Relaxed crystal structures

Na8AuSc7O16 (C2/m), relaxed in r2SCAN:
{"group": "C2/m", "cell": {"a": 11.144, "b": 6.26, "c": 11.609, "beta": 110.34}, "sites": [["Au", "2a", 0, 0, 0], ["Sc", "2b", 0, 0.5, 0], ["Sc", "4e", 0.25, 0.25, 0], ["Sc", "2c", 0, 0, 0.5], ["Sc", "2d", 0, 0.5, 0.5], ["Sc", "4f", 0.25, 0.25, 0.5], ["Na", "8j", -0.0081, 0.2412, 0.2487], ["Na", "4i", 0.2494, 0, 0.2509], ["Na", "4i", 0.7423, 0, 0.2573], ["O", "4i", 0.8362, 0, 0.1174], ["O", "4i", 0.3735, 0, 0.1019], ["O", "8j", 0.1153, 0.2411, 0.1007], ["O", "4i", 0.8698, 0, 0.6019], ["O", "4i", 0.3704, 0, 0.6021], ["O", "8j", 0.1202, 0.2503, 0.6003]]}

Na8AuSc7O16 (C2/m), relaxed in r2SCAN:
{"group": "C2/m", "cell": {"a": 18.696, "b": 6.257, "c": 6.501, "beta": 92.27}, "sites": [["Au", "2a", 0, 0, 0], ["Sc", "2b", 0, 0.5, 0], ["Sc", "8j", 0.1297, 0.2438, 0.2433], ["Sc", "4i", 0.2515, 0, 0.4995], ["Na", "2c", 0, 0, 0.5], ["Na", "2d", 0, 0.5, 0.5], ["Na", "8j", 0.1268, 0.241, 0.7514], ["Na", "4i", 0.2564, 0, 0.0041], ["O", "8j", -0.0088, 0.2434, 0.7817], ["O", "4i", 0.139, 0, 0.0364], ["O", "4i", 0.6138, 0, 0.0251], ["O", "4i", 0.1334, 0, 0.4679], ["O", "4i", 0.6335, 0, 0.4677], ["O", "8j", 0.2574, 0.2467, 0.7176]]}

Na6AuSc5O12 (C2/m), relaxed in r2SCAN:
{"group": "C2/m", "cell": {"a": 5.607, "b": 9.379, "c": 11.657, "beta": 111.18}, "sites": [["Au", "2a", 0, 0, 0], ["Sc", "4g", 0, 0.3429, 0], ["Sc", "2c", 0, 0, 0.5], ["Sc", "4h", 0, 0.3327, 0.5], ["Na", "4i", 0.4786, 0, 0.2541], ["Na", "8j", -0.0163, 0.1636, 0.2501], ["O", "4i", 0.68, 0, 0.1205], ["O", "8j", 0.2263, 0.1651, 0.0992], ["O", "4i", 0.7431, 0, 0.6015], ["O", "8j", 0.2429, 0.1673, 0.6009]]}

Na6AuSc5O12 (P-1), relaxed in r2SCAN:
{"group": "P-1", "cell": {"a": 6.425, "b": 8.289, "c": 5.827, "alpha": 82.95, "beta": 108.19, "gamma": 80.91}, "sites": [["Au", "1a", 0, 0, 0], ["Sc", "1d", 0.5, 0, 0], ["Sc", "2i", 0.1652, 0.3364, 0.0005], ["Sc", "2i", 0.3367, 0.6726, -0.0228], ["Na", "2i", 0.5677, 0.1711, 0.5152], ["Na", "2i", 0.7474, 0.4998, 0.5002], ["Na", "2i", 0.9232, 0.8444, 0.496], ["O", "2i", 0.7309, 0.1036, 0.2437], ["O", "2i", 0.2737, 0.0827, 0.1971], ["O", "2i", 0.1222, 0.7584, 0.1919], ["O", "2i", 0.9529, 0.4204, 0.2071], ["O", "2i", 0.4395, 0.4265, 0.2019], ["O", "2i", 0.6226, 0.7512, 0.2005]]}

Na6AuSc5O12 (P-1), relaxed in r2SCAN:
{"group": "P-1", "cell": {"a": 5.472, "b": 9.666, "c": 5.822, "alpha": 71.59, "beta": 100.81, "gamma": 92.38}, "sites": [["Au", "1a", 0, 0, 0], ["Sc", "2i", -0.0086, 0.3318, 0.0249], ["Sc", "2i", 0.5022, 0.1692, 0.027], ["Sc", "1e", 0.5, 0.5, 0], ["Na", "2i", 0.7384, 0.2578, 0.5209], ["Na", "2i", 0.7553, 0.583, 0.4949], ["Na", "2i", 0.7696, 0.9178, 0.4923], ["O", "2i", 0.8347, 0.1559, 0.2517], ["O", "2i", 0.3622, 0.9582, 0.1912], ["O", "2i", 0.8786, 0.7985, 0.1848], ["O", "2i", 0.8699, 0.4719, 0.2025], ["O", "2i", 0.3602, 0.2987, 0.2152], ["O", "2i", 0.3777, 0.6319, 0.1945]]}

Na7AuSc6O14 (P-1), relaxed in r2SCAN:
{"group": "P-1", "cell": {"a": 5.472, "b": 11.482, "c": 5.805, "alpha": 74.9, "beta": 100.55, "gamma": 78.24}, "sites": [["Au", "1a", 0, 0, 0], ["Sc", "2i", 0.4282, 0.1452, 0.0284], ["Sc", "2i", 0.8458, 0.2846, 0.0272], ["Sc", "2i", 0.2808, 0.4291, 0.0055], ["Na", "2i", 0.6258, 0.221, 0.5233], ["Na", "2i", 0.8058, 0.9295, 0.4919], ["Na", "2i", 0.9362, 0.6418, 0.4898], ["Na", "1h", 0.5, 0.5, 0.5], ["O", "2i", 0.7664, 0.134, 0.2526], ["O", "2i", 0.3796, 0.9644, 0.1911], ["O", "2i", 0.9661, 0.827, 0.1839], ["O", "2i", 0.6653, 0.4036, 0.2096], ["O", "2i", 0.2281, 0.2558, 0.2176], ["O", "2i", 0.5369, 0.6849, 0.1912], ["O", "2i", 0.1018, 0.5426, 0.1984]]}
